Relaxed structures from a DFT study of an O vacancy holding one H in amorphous In-Ga oxide (In:Ga = 2:1)

They can include metastable forms and reference structures, such as a clean host or a free molecule. Learned potentials proposed many of the starting structures, and made any amorphous part.

A periodic cell (Ga24HIn48O107, charge +1), relaxed in r2SCAN:
180
Lattice="13.1454 0 0 0 13.1454 0 0 0 13.1454" pbc="T T T"
In 7.566 0.922 0.093
Ga 10.752 2.589 0.238
O 11.804 5.941 0.342
O 4.684 6.617 0.416
O 9.575 8.205 0.523
O 3.36 11.756 0.492
O 11.252 10.731 0.61
O 8.897 12.6 0.642
In 12.133 12.677 0.622
O 7.091 5.447 0.803
O 2.32 8.693 0.8
O 5.896 12.869 0.767
O 3.757 1.32 0.915
O 6.353 2.472 0.911
O 1.464 5.687 0.93
O 7.136 9.837 0.915
In 9.173 10.553 0.904
O 0.654 0.922 1.015
In 7.609 7.568 1.059
O 9.062 2.157 1.196
O 3.841 3.998 1.244
In 13.006 4.477 1.462
Ga 12.551 9.759 1.665
O 0.966 10.931 1.746
In 5.427 11.07 1.65
In 7.886 3.82 1.887
In 10.777 6.851 1.868
In 2.344 13.037 1.868
O 11.451 3.026 2.004
O 12.763 7.913 2.042
In 5.273 5.651 2.238
In 5.338 1.192 2.444
O 4.418 9.459 2.423
In 9.205 0.372 2.514
O 9.27 5.371 2.581
O 11.463 13.137 2.569
Ga 2.922 3.719 2.81
O 6.631 7.261 2.822
In 2.376 9.587 2.783
In 12.89 1.646 2.907
O 1.128 3.364 2.937
O 9.302 11.305 2.954
O 4.104 12.587 3.115
O 6.282 4.061 3.189
O 12.129 5.53 3.21
O 7.213 0.931 3.319
O 9.882 8.016 3.326
O 11.876 10.12 3.412
O 1.415 0.477 3.738
O 3.962 2.376 3.742
O 3.714 5.18 3.667
Ga 0.246 6.903 3.681
O 6.268 11.113 3.704
In 10.535 4.077 3.815
H 9.025 2.935 3.855
O 1.836 7.938 3.899
Ga 11.008 11.712 3.912
In 5.652 8.794 4.051
In 8.461 6.807 4.328
O 1.572 10.669 4.524
O 9.647 0.291 4.587
O 12.012 2.597 4.623
Ga 10.876 8.915 4.623
In 8.128 10.797 4.627
Ga 4.698 11.642 4.625
O 1.258 5.693 4.807
O 7.592 8.739 4.912
Ga 0.837 12.268 4.932
In 5.204 3.881 4.967
O 4.682 7.258 5.01
In 8.013 1.579 5.137
Ga 2.947 6.534 5.083
O 12.409 7.804 5.092
O 4.288 9.989 5.241
O 12.191 12.486 5.224
In 3.057 1.299 5.331
In 0.368 3.932 5.332
O 10.193 10.581 5.34
O 9.78 5.29 5.438
O 7.075 5.747 5.439
In 1.001 9.052 5.737
In 11.125 1.071 5.952
O 6.839 3.062 6.033
O 4.255 12.761 6.018
O 9.878 8.007 6.083
O 1.812 2.8 6.298
O 4.09 5.244 6.327
Ga 5.684 6.436 6.445
O 1.657 13.081 6.409
In 11.275 6.511 6.5
O 4.441 2.388 6.561
O 9.535 2.426 6.626
O 2.417 7.744 6.56
O 7.451 10.79 6.59
In 8.206 4.468 6.825
O 12.277 4.741 6.797
O 7.286 0.59 6.91
O 12.613 9.918 7.021
In 8.221 8.895 7.136
In 3.971 9.106 7.111
O 5.927 8.123 7.259
In 10.886 11.078 7.296
O 12.32 1.878 7.447
Ga 3.077 12.064 7.41
O 2.119 10.42 7.47
O 10.219 13.027 7.56
Ga 6.004 2.048 7.659
In 3.198 3.924 7.651
In 6.41 12.02 7.818
O 6.473 5.379 7.892
Ga 8.882 1.203 8.001
In 1.016 1.349 7.973
In 11.264 3.519 8.203
O 4.558 11.089 8.157
O 9.489 4.696 8.526
Ga 0.614 10.03 8.491
O 9.506 10.106 8.489
O 7.582 2.488 8.646
O 11.205 6.916 8.58
O 2.55 0.06 8.828
O 8.195 7.557 8.79
O 5.421 0.654 8.939
O 4.805 3.273 8.979
O 2.126 5.361 8.957
O 2.079 2.752 9.083
Ga 9.521 6.408 9.246
O 3.906 8.525 9.177
In 6.13 7.749 9.313
O 0.657 8.379 9.308
O 10.08 1.97 9.402
Ga 5.867 4.673 9.473
O 12.932 11.246 9.544
O 7.705 12.284 9.506
In 2.411 7.244 9.711
O 12.433 4 9.882
Ga 12.242 7.581 9.942
O 6.376 9.72 9.913
In 3.723 1.662 10.017
Ga 1.114 4.194 9.973
Ga 8.998 11.021 10.001
In 4.332 10.405 10.227
O 0.081 1.056 10.283
O 5.154 6.235 10.273
Ga 6.437 0.232 10.485
In 11.199 0.63 10.485
In 8.577 3.066 10.485
In 1.328 12.447 10.458
O 7.252 4.589 10.676
O 10.491 11.878 10.713
O 11.081 8.718 10.859
O 2.377 10.677 10.852
O 9.86 6.381 11.055
O 13.062 6.402 11.101
O 7.802 1.228 11.26
O 5.329 12.049 11.307
In 11.948 10.492 11.44
O 2.556 0.671 11.602
O 1.837 3.709 11.606
In 11.509 4.968 11.606
O 8.792 9.971 11.606
O 5.073 1.463 11.679
Ga 9.479 8.095 11.745
O 2.571 7.068 11.807
O 4.692 4.187 11.943
O 9.936 3.594 12.029
In 6.715 9.671 11.953
In 6.198 5.724 12.096
O 7.403 7.614 12.062
In 0.823 1.929 12.187
O 4.662 9.409 12.219
O 0.205 11.925 12.233
O 11.248 0.979 12.578
Ga 4.279 13.099 12.617
In 2.971 5.123 12.719
O 12.54 3.361 12.82
O 13.142 9.247 12.781
In 1.79 10.479 12.867
Ga 3.734 8.059 12.983
Ga 4.757 2.772 13.119
In 0.519 7.262 13.059

A periodic cell (Ga24HIn48O107, charge +1), relaxed in HSE06:
180
Lattice="13.1454 0 0 0 13.1454 0 0 0 13.1454" pbc="T T T"
In 7.546 0.924 0.113
Ga 10.746 2.591 0.241
O 11.794 5.931 0.339
O 4.671 6.606 0.419
O 9.579 8.188 0.529
O 3.333 11.775 0.503
O 11.236 10.74 0.613
In 12.135 12.681 0.627
O 8.863 12.611 0.678
O 7.078 5.431 0.81
O 2.334 8.702 0.787
O 5.882 12.857 0.777
O 3.756 1.318 0.932
O 6.338 2.461 0.934
O 1.443 5.69 0.895
O 7.154 9.84 0.909
In 9.166 10.576 0.928
O 0.653 0.919 1.01
In 7.632 7.536 1.065
O 9.046 2.175 1.196
O 3.828 3.992 1.239
In 13.005 4.476 1.451
Ga 12.539 9.754 1.656
In 5.451 11.062 1.66
O 0.956 10.9 1.754
In 7.871 3.821 1.909
In 10.781 6.842 1.868
In 2.353 13.06 1.872
O 11.453 3.029 2
O 12.745 7.91 2.04
In 5.263 5.662 2.242
In 9.206 0.399 2.521
In 5.335 1.171 2.451
O 4.406 9.505 2.468
O 11.462 0 2.561
O 9.264 5.38 2.572
Ga 2.923 3.711 2.806
O 6.622 7.275 2.804
In 2.362 9.578 2.77
In 12.894 1.655 2.9
O 1.131 3.359 2.896
O 9.295 11.321 2.971
O 4.103 12.602 3.134
O 6.278 4.097 3.205
O 12.128 5.531 3.193
O 7.213 0.962 3.326
O 9.886 8.004 3.326
O 11.857 10.123 3.402
O 1.408 0.475 3.723
O 3.705 5.175 3.652
Ga 0.233 6.903 3.68
O 6.274 11.126 3.709
O 3.964 2.374 3.752
H 9.039 2.947 3.834
In 10.539 4.084 3.8
O 1.821 7.936 3.883
Ga 11.008 11.719 3.902
In 5.643 8.785 4.063
In 8.467 6.812 4.32
O 1.568 10.667 4.528
O 9.655 0.334 4.577
O 12.032 2.614 4.618
Ga 10.874 8.918 4.612
In 8.122 10.779 4.624
Ga 4.694 11.633 4.624
O 1.25 5.688 4.799
O 7.585 8.738 4.906
Ga 0.841 12.274 4.925
In 5.201 3.863 4.965
O 4.684 7.23 4.979
In 8.011 1.572 5.148
Ga 2.942 6.537 5.06
O 12.406 7.809 5.096
O 12.192 12.501 5.204
In 3.073 1.299 5.339
O 4.327 9.988 5.276
O 10.191 10.585 5.332
In 0.37 3.939 5.359
O 9.792 5.297 5.416
O 7.103 5.777 5.451
In 0.993 9.056 5.728
In 11.137 1.086 5.943
O 6.853 3.066 6.028
O 4.243 12.753 6.016
O 9.881 8.013 6.074
O 1.827 2.809 6.297
O 4.099 5.226 6.312
Ga 5.68 6.425 6.432
O 1.663 13.096 6.396
In 11.264 6.511 6.493
O 2.42 7.764 6.526
O 4.458 2.385 6.561
O 9.542 2.427 6.617
O 7.462 10.78 6.593
In 8.212 4.482 6.801
O 12.269 4.749 6.798
O 7.287 0.586 6.918
O 12.625 9.958 7.016
In 8.241 8.896 7.127
In 3.957 9.113 7.128
O 5.885 8.103 7.255
In 10.874 11.085 7.275
O 12.33 1.889 7.447
Ga 3.086 12.069 7.421
O 2.128 10.431 7.481
O 10.224 13.032 7.532
Ga 6.017 2.042 7.669
In 3.223 3.921 7.654
In 6.426 12.009 7.823
O 6.476 5.357 7.876
Ga 8.903 1.219 7.988
In 1.03 1.36 7.951
In 11.272 3.525 8.21
O 4.57 11.1 8.177
O 9.509 4.722 8.471
Ga 0.618 10.034 8.489
O 9.515 10.119 8.479
O 11.2 6.945 8.561
O 7.596 2.47 8.655
O 2.528 0.064 8.826
O 8.185 7.553 8.754
O 5.424 0.659 8.947
O 4.811 3.273 8.984
O 2.143 5.358 8.963
O 2.091 2.746 9.074
Ga 9.522 6.419 9.224
O 3.882 8.523 9.183
In 6.121 7.745 9.289
O 0.653 8.371 9.287
O 10.087 1.963 9.411
Ga 5.894 4.665 9.465
O 7.681 12.242 9.527
O 12.966 11.23 9.577
In 2.393 7.243 9.713
O 12.444 4.022 9.872
Ga 12.234 7.589 9.932
O 6.352 9.685 9.942
In 3.731 1.656 10.019
Ga 1.128 4.182 9.964
Ga 9.008 11.01 10.005
In 4.335 10.398 10.248
O 0.068 1.05 10.325
O 5.205 6.228 10.271
Ga 6.424 0.207 10.49
In 11.195 0.636 10.521
In 8.566 3.022 10.507
In 1.332 12.453 10.475
O 7.254 4.548 10.689
O 10.501 11.877 10.704
O 11.095 8.732 10.864
O 2.395 10.698 10.885
O 9.876 6.397 11.028
O 13.039 6.421 11.105
O 7.775 1.204 11.282
O 5.288 12.066 11.303
In 11.959 10.499 11.442
O 2.551 0.685 11.596
O 1.83 3.712 11.605
In 11.513 4.964 11.604
O 8.788 9.944 11.589
O 5.052 1.471 11.695
O 2.575 7.057 11.794
Ga 9.508 8.094 11.758
O 9.952 3.581 12.007
O 4.689 4.192 11.96
In 6.729 9.602 11.963
In 6.202 5.701 12.101
O 7.414 7.579 12.092
In 0.831 1.935 12.192
O 4.679 9.397 12.235
O 0.199 11.918 12.248
O 11.211 0.965 12.603
Ga 4.264 13.101 12.623
In 2.968 5.12 12.72
O 12.537 3.35 12.82
O 13.138 9.246 12.794
In 1.784 10.484 12.882
In 0.501 7.261 13.05
Ga 3.732 8.046 12.967
Ga 4.753 2.773 13.131

A periodic cell (Ga24HIn48O107, charge +1), relaxed in r2SCAN:
180
Lattice="13.1454 0 0 0 13.1454 0 0 0 13.1454" pbc="T T T"
In 7.546 0.85 0.073
Ga 10.751 2.594 0.187
O 11.834 6.029 0.314
O 4.771 6.615 0.454
O 9.597 8.286 0.519
O 3.368 11.743 0.482
O 11.294 10.744 0.625
O 8.889 12.53 0.621
In 12.124 12.703 0.585
O 2.364 8.688 0.807
O 5.879 12.848 0.785
O 3.717 1.296 0.906
O 6.313 2.402 0.937
O 7.204 5.341 0.948
O 1.479 5.685 0.921
O 7.144 9.829 0.923
In 9.208 10.515 0.929
O 0.638 0.93 1
O 9.084 2.037 1.097
In 7.616 7.615 1.102
O 3.842 3.984 1.253
In 12.978 4.52 1.457
In 5.43 11.04 1.635
H 8.588 5.521 1.745
Ga 12.604 9.82 1.685
O 1.025 10.952 1.746
In 10.886 7.047 1.849
O 11.437 3.034 1.945
In 2.297 12.998 1.857
O 12.843 7.982 2.053
In 7.77 3.369 2.22
In 5.306 5.661 2.292
In 5.259 1.125 2.445
O 9.258 5.763 2.444
In 9.249 0.353 2.474
O 4.438 9.46 2.463
O 11.469 13.14 2.554
Ga 2.889 3.735 2.801
In 2.391 9.572 2.791
In 12.88 1.667 2.886
O 1.093 3.389 2.934
O 6.644 7.29 2.857
O 9.327 11.323 2.965
O 4.05 12.569 3.118
O 7.239 1.214 3.239
O 12.08 5.581 3.168
O 6.196 4.097 3.317
O 9.924 8.169 3.329
O 11.949 10.17 3.442
O 1.384 0.474 3.734
O 3.904 2.361 3.742
In 10.35 3.999 3.696
O 3.661 5.197 3.663
Ga 0.241 6.894 3.699
O 6.285 11.243 3.703
O 1.844 7.929 3.911
Ga 11.03 11.724 3.908
In 5.652 8.792 4.086
In 8.519 6.943 4.372
O 1.591 10.678 4.531
O 9.589 0.344 4.568
O 11.962 2.602 4.582
In 8.132 10.856 4.64
Ga 4.686 11.652 4.628
Ga 10.917 8.973 4.66
O 1.222 5.695 4.832
O 7.586 8.821 4.916
Ga 0.817 12.265 4.932
In 5.082 3.832 5.022
O 4.683 7.236 5.005
Ga 2.932 6.532 5.077
O 12.415 7.824 5.105
In 7.971 1.599 5.172
O 12.171 12.517 5.23
In 2.993 1.295 5.333
In 0.31 3.926 5.308
O 9.79 5.316 5.329
O 4.319 9.998 5.261
O 10.204 10.619 5.353
O 7.153 5.875 5.505
In 1.014 9.058 5.74
In 11.101 1.109 5.929
O 4.225 12.771 6.015
O 6.8 3.112 6.064
O 9.857 8.014 6.074
O 1.775 2.815 6.293
O 4.066 5.249 6.34
O 1.621 13.079 6.419
Ga 5.679 6.445 6.454
In 11.262 6.502 6.469
O 4.397 2.378 6.582
O 9.488 2.451 6.587
O 2.426 7.75 6.56
O 7.472 10.833 6.608
In 8.197 4.526 6.797
O 12.268 4.75 6.803
O 7.248 0.613 6.906
O 12.615 9.951 7.002
In 3.968 9.113 7.131
In 8.213 8.928 7.154
O 5.923 8.146 7.26
In 10.894 11.119 7.304
O 12.294 1.9 7.434
Ga 3.067 12.075 7.413
O 2.123 10.425 7.467
O 10.201 13.063 7.554
Ga 5.983 2.084 7.688
In 3.164 3.936 7.663
In 6.386 12.041 7.813
O 6.429 5.418 7.936
Ga 8.867 1.234 7.996
In 0.988 1.361 7.984
In 11.267 3.546 8.215
O 4.55 11.095 8.164
O 9.494 4.739 8.466
Ga 0.61 10.049 8.477
O 9.525 10.122 8.485
O 11.214 6.942 8.556
O 7.574 2.48 8.671
O 2.546 0.075 8.823
O 8.201 7.583 8.8
O 5.403 0.666 8.939
O 4.799 3.291 8.991
O 2.139 5.378 8.978
O 2.063 2.764 9.084
Ga 9.532 6.433 9.226
O 3.91 8.508 9.19
In 6.125 7.711 9.307
O 0.662 8.404 9.296
O 10.081 1.996 9.386
Ga 5.845 4.694 9.53
O 12.928 11.268 9.528
O 7.685 12.273 9.502
In 2.394 7.26 9.738
O 12.439 4.011 9.888
Ga 12.255 7.588 9.922
O 6.372 9.687 9.923
In 3.707 1.673 10.019
Ga 1.116 4.218 9.99
Ga 8.994 11.026 9.995
O 0.091 1.057 10.236
In 4.35 10.394 10.235
In 11.211 0.62 10.419
O 5.203 6.247 10.384
In 1.338 12.446 10.449
Ga 6.42 0.228 10.475
In 8.573 3.045 10.508
O 7.276 4.584 10.685
O 10.493 11.879 10.709
O 2.388 10.669 10.83
O 11.111 8.722 10.863
O 9.881 6.399 11.036
O 13.115 6.411 11.062
O 7.789 1.208 11.254
O 5.312 12.057 11.302
In 11.971 10.498 11.432
O 2.542 0.674 11.597
O 1.872 3.701 11.602
In 11.526 5.002 11.604
O 8.794 9.953 11.575
O 5.058 1.462 11.685
Ga 9.504 8.107 11.74
O 2.612 7.064 11.831
O 9.955 3.619 11.998
O 4.742 4.185 11.978
In 6.737 9.625 11.953
O 7.449 7.577 12.125
In 0.803 1.941 12.171
In 6.306 5.657 12.199
O 0.226 11.925 12.227
O 4.684 9.418 12.256
O 11.304 1.006 12.508
Ga 4.25 13.096 12.605
In 3.002 5.112 12.726
O 12.552 3.405 12.8
O 0.039 9.256 12.764
In 1.825 10.463 12.849
In 0.571 7.273 13.039
Ga 3.789 8.037 13.006
Ga 4.74 2.752 13.136

A periodic cell (Ga24HIn48O107, charge +1), relaxed in HSE06:
180
Lattice="13.1454 0 0 0 13.1454 0 0 0 13.1454" pbc="T T T"
Ga 4.736 2.744 0.004
In 7.526 0.843 0.09
Ga 10.747 2.586 0.186
O 11.822 6.026 0.301
O 4.705 6.558 0.429
O 9.665 8.359 0.514
O 3.342 11.764 0.493
O 11.306 10.779 0.624
In 12.155 12.718 0.591
O 8.85 12.53 0.654
O 2.382 8.695 0.802
O 5.867 12.829 0.795
O 3.722 1.289 0.923
O 1.452 5.685 0.881
O 7.189 9.818 0.945
In 9.231 10.538 0.945
O 0.652 0.938 0.995
O 6.296 2.364 0.962
O 7.119 5.194 0.963
O 9.07 2.035 1.096
In 7.717 7.602 1.194
O 3.817 3.965 1.257
In 12.969 4.522 1.44
In 5.491 11.026 1.648
H 8.475 5.525 1.671
Ga 12.605 9.823 1.667
In 10.898 7.06 1.835
O 1.024 10.939 1.754
O 11.457 3.02 1.927
In 2.311 13.016 1.866
O 12.835 7.987 2.053
In 7.754 3.377 2.223
In 5.29 5.621 2.266
O 9.065 6.056 2.272
O 11.474 0.007 2.544
In 9.257 0.374 2.472
In 5.259 1.118 2.46
O 4.415 9.549 2.522
Ga 2.882 3.733 2.814
O 6.526 7.299 2.801
In 2.369 9.569 2.782
In 12.89 1.678 2.88
O 1.085 3.397 2.912
O 9.333 11.346 2.981
O 12.045 5.595 3.133
O 4.04 12.619 3.161
O 7.238 1.233 3.258
O 6.174 4.08 3.337
O 9.943 8.164 3.342
O 11.942 10.176 3.427
O 1.369 0.474 3.722
In 10.346 3.965 3.694
O 3.646 5.204 3.655
Ga 0.217 6.901 3.694
O 6.301 11.302 3.704
O 3.89 2.364 3.762
O 1.823 7.932 3.902
Ga 11.042 11.734 3.891
In 5.615 8.758 4.086
In 8.535 6.956 4.388
O 9.605 0.421 4.544
O 1.582 10.677 4.539
O 11.968 2.626 4.574
In 8.122 10.823 4.621
Ga 4.69 11.65 4.623
Ga 10.925 8.988 4.651
O 1.197 5.692 4.814
O 7.562 8.812 4.869
Ga 0.822 12.274 4.934
In 5.082 3.813 5.03
O 4.656 7.234 5.035
Ga 2.912 6.53 5.059
O 12.407 7.832 5.114
In 7.958 1.578 5.186
O 12.172 12.536 5.209
In 3.011 1.289 5.347
In 0.313 3.927 5.338
O 9.792 5.34 5.3
O 4.373 10.004 5.296
O 10.204 10.629 5.34
O 7.163 5.897 5.506
In 1.005 9.065 5.735
In 11.114 1.123 5.921
O 4.222 12.759 6.024
O 6.818 3.107 6.07
O 9.845 8.028 6.069
O 1.79 2.822 6.295
O 4.073 5.222 6.333
Ga 5.673 6.434 6.45
O 1.63 13.095 6.414
In 11.244 6.507 6.46
O 2.411 7.766 6.54
O 4.416 2.37 6.588
O 9.495 2.454 6.575
O 7.484 10.814 6.596
In 8.197 4.54 6.776
O 12.246 4.758 6.793
O 7.258 0.602 6.919
O 12.624 9.997 7
In 3.96 9.109 7.136
In 8.22 8.927 7.154
O 5.909 8.133 7.258
In 10.874 11.123 7.282
O 12.311 1.917 7.425
Ga 3.088 12.074 7.431
O 2.138 10.435 7.475
O 10.209 13.069 7.524
Ga 5.997 2.076 7.703
In 3.188 3.926 7.671
In 6.403 12.023 7.808
O 6.432 5.401 7.927
Ga 8.894 1.252 7.982
In 0.998 1.364 7.981
In 11.274 3.552 8.217
O 4.572 11.092 8.189
O 9.516 4.771 8.409
O 11.21 6.973 8.534
Ga 0.62 10.06 8.473
O 9.526 10.132 8.471
O 7.594 2.46 8.682
O 2.538 0.077 8.824
O 8.192 7.575 8.773
O 5.411 0.668 8.945
O 4.812 3.289 8.996
O 2.152 5.375 8.974
O 2.079 2.758 9.081
Ga 9.538 6.447 9.21
O 3.9 8.498 9.186
In 6.116 7.697 9.283
O 0.665 8.4 9.267
O 10.093 1.986 9.395
Ga 5.877 4.683 9.534
O 7.655 12.216 9.519
O 12.975 11.26 9.561
In 2.38 7.26 9.726
O 12.45 4.035 9.87
Ga 12.257 7.597 9.901
In 3.725 1.668 10.025
Ga 1.13 4.212 9.979
O 6.357 9.626 9.985
Ga 8.997 11.004 10
O 0.085 1.05 10.259
In 4.371 10.377 10.265
In 11.215 0.618 10.448
O 5.262 6.237 10.392
Ga 6.409 0.192 10.478
In 8.563 2.992 10.536
In 1.362 12.451 10.468
O 7.282 4.537 10.709
O 10.503 11.87 10.692
O 11.15 8.75 10.854
O 2.419 10.682 10.864
O 9.908 6.429 11.015
O 13.091 6.427 11.056
O 7.77 1.169 11.272
O 5.264 12.072 11.293
In 12 10.516 11.432
O 8.786 9.905 11.545
O 2.538 0.7 11.591
O 1.861 3.717 11.599
In 11.532 4.995 11.598
O 5.047 1.461 11.701
O 2.597 7.064 11.808
Ga 9.579 8.124 11.761
O 9.968 3.605 11.98
O 4.731 4.171 11.989
In 6.762 9.492 11.994
In 0.821 1.956 12.169
In 6.308 5.624 12.221
O 0.241 11.925 12.237
O 7.482 7.498 12.252
O 4.713 9.397 12.292
O 11.275 0.985 12.525
Ga 4.245 13.093 12.618
In 3.006 5.113 12.73
O 12.549 3.397 12.786
O 0.043 9.26 12.784
In 1.835 10.467 12.865
In 0.561 7.272 13.014
Ga 3.78 8.015 12.989

A periodic cell (Ga24HIn48O107, charge +1), relaxed in r2SCAN:
180
Lattice="13.1454 0 0 0 13.1454 0 0 0 13.1454" pbc="T T T"
In 7.605 0.928 0.061
Ga 10.759 2.524 0.076
O 11.788 5.914 0.391
O 4.628 6.56 0.4
O 3.402 11.742 0.481
O 9.678 8.219 0.596
O 11.273 10.732 0.595
O 8.97 12.631 0.607
In 12.147 12.672 0.583
O 5.94 12.882 0.747
O 6.978 5.287 0.797
O 2.326 8.665 0.815
O 3.793 1.314 0.903
O 6.392 2.462 0.883
O 1.477 5.657 0.938
In 9.178 10.549 0.884
O 0.692 0.893 1.019
O 7.158 9.885 0.956
O 9.139 2.185 1.172
O 3.856 3.973 1.229
In 7.856 7.234 1.173
In 13.009 4.479 1.496
Ga 12.572 9.745 1.64
In 5.481 11.082 1.65
O 0.996 10.911 1.752
O 11.545 2.827 1.894
In 7.947 3.804 1.937
In 2.42 13.016 1.851
In 10.848 6.831 2.009
O 12.801 7.906 2.051
In 5.258 5.6 2.208
In 5.387 1.234 2.432
O 9.015 5.705 2.418
O 4.415 9.509 2.447
In 9.236 0.352 2.5
O 11.496 13.108 2.532
H 10.842 2.982 2.556
Ga 2.955 3.701 2.811
O 6.563 7.251 2.801
In 2.378 9.556 2.792
In 13.012 1.512 2.945
O 1.149 3.341 2.946
O 9.332 11.31 2.931
O 4.203 12.607 3.105
O 6.301 4.004 3.176
O 12.178 5.498 3.234
O 7.296 1.039 3.287
O 11.905 10.088 3.397
O 9.908 7.955 3.502
O 1.552 0.418 3.743
O 3.994 2.378 3.74
O 3.727 5.176 3.669
Ga 0.262 6.871 3.71
O 6.331 11.114 3.714
O 1.847 7.902 3.919
Ga 11.078 11.697 3.852
In 5.641 8.804 4.036
In 8.28 6.748 4.284
O 1.617 10.622 4.545
O 9.689 0.375 4.568
O 12.148 2.4 4.627
In 8.178 10.736 4.608
Ga 4.766 11.674 4.628
In 10.314 3.933 4.656
Ga 10.91 8.957 4.673
O 1.25 5.686 4.896
In 5.262 3.948 4.979
O 7.591 8.679 4.952
Ga 0.929 12.233 4.952
Ga 2.92 6.543 5.116
O 4.607 7.347 5.055
O 12.433 7.793 5.117
O 12.283 12.477 5.13
In 8.042 1.562 5.155
In 0.381 3.882 5.209
In 3.101 1.317 5.337
O 4.353 10.038 5.272
O 10.23 10.691 5.296
O 6.831 5.662 5.422
O 9.454 5.598 5.759
In 0.994 9.038 5.761
In 11.218 0.953 5.983
O 6.889 3.052 6.034
O 4.319 12.79 6.034
O 1.807 2.803 6.292
O 4.021 5.281 6.332
O 10.092 8.341 6.325
O 11.877 4.607 6.39
O 1.712 13.084 6.423
O 4.473 2.437 6.546
Ga 5.568 6.488 6.467
In 11.226 6.618 6.539
O 9.655 2.439 6.584
O 2.401 7.764 6.613
O 7.519 10.792 6.584
O 7.367 0.582 6.932
In 8.005 4.55 7.049
O 12.645 9.961 7.039
In 3.971 9.136 7.111
In 8.201 8.873 7.164
O 5.944 8.157 7.268
In 10.805 10.938 7.322
Ga 3.147 12.081 7.434
O 12.328 1.863 7.495
O 2.158 10.457 7.503
In 3.173 3.926 7.632
O 10.272 12.97 7.597
Ga 6.009 2.054 7.655
In 6.464 12.011 7.817
Ga 8.931 1.208 7.975
In 1.036 1.336 7.986
O 6.301 5.451 7.986
In 11.232 3.506 8.173
O 4.619 11.089 8.183
Ga 0.647 10.051 8.507
O 7.611 2.587 8.553
O 11.273 6.788 8.631
O 9.439 10.061 8.577
O 9.46 4.643 8.66
O 8.199 7.442 8.737
O 2.602 0.072 8.844
O 5.465 0.672 8.909
O 4.771 3.259 8.979
O 2.115 5.372 8.951
O 2.078 2.76 9.079
O 3.939 8.529 9.169
Ga 9.554 6.387 9.307
In 6.135 7.701 9.302
O 0.68 8.382 9.304
O 10.066 1.932 9.377
Ga 5.726 4.672 9.582
O 12.96 11.25 9.576
O 7.689 12.248 9.551
In 2.445 7.252 9.709
O 12.429 4.035 9.817
In 3.721 1.659 10.021
Ga 1.111 4.194 9.965
Ga 12.29 7.57 9.96
O 6.436 9.628 10.021
Ga 8.958 10.982 10.084
O 0.119 1.026 10.226
In 11.247 0.535 10.329
O 5.086 6.279 10.343
In 4.4 10.38 10.263
In 8.571 3.112 10.427
Ga 6.432 0.236 10.485
In 1.386 12.426 10.47
O 7.201 4.602 10.67
O 10.486 11.836 10.731
O 11.12 8.708 10.851
O 2.421 10.648 10.858
O 9.891 6.387 11.108
O 13.076 6.39 11.134
O 7.798 1.268 11.221
O 5.286 12.082 11.271
In 11.979 10.483 11.449
O 2.557 0.685 11.613
O 1.802 3.701 11.603
In 11.534 4.976 11.618
O 5.088 1.468 11.659
O 8.819 9.918 11.681
O 2.546 7.062 11.804
Ga 9.578 8.09 11.836
O 4.668 4.164 11.892
O 9.948 3.598 11.953
In 6.17 5.733 12.12
In 6.748 9.482 12.073
In 0.803 1.904 12.17
O 7.492 7.499 12.207
O 4.673 9.374 12.245
O 0.254 11.908 12.237
O 11.347 0.954 12.447
Ga 4.311 13.1 12.616
In 2.96 5.103 12.707
O 12.534 3.361 12.825
O 0.017 9.234 12.79
In 1.825 10.459 12.875
Ga 3.723 8.028 12.979
Ga 4.794 2.769 13.097
In 0.525 7.245 13.095
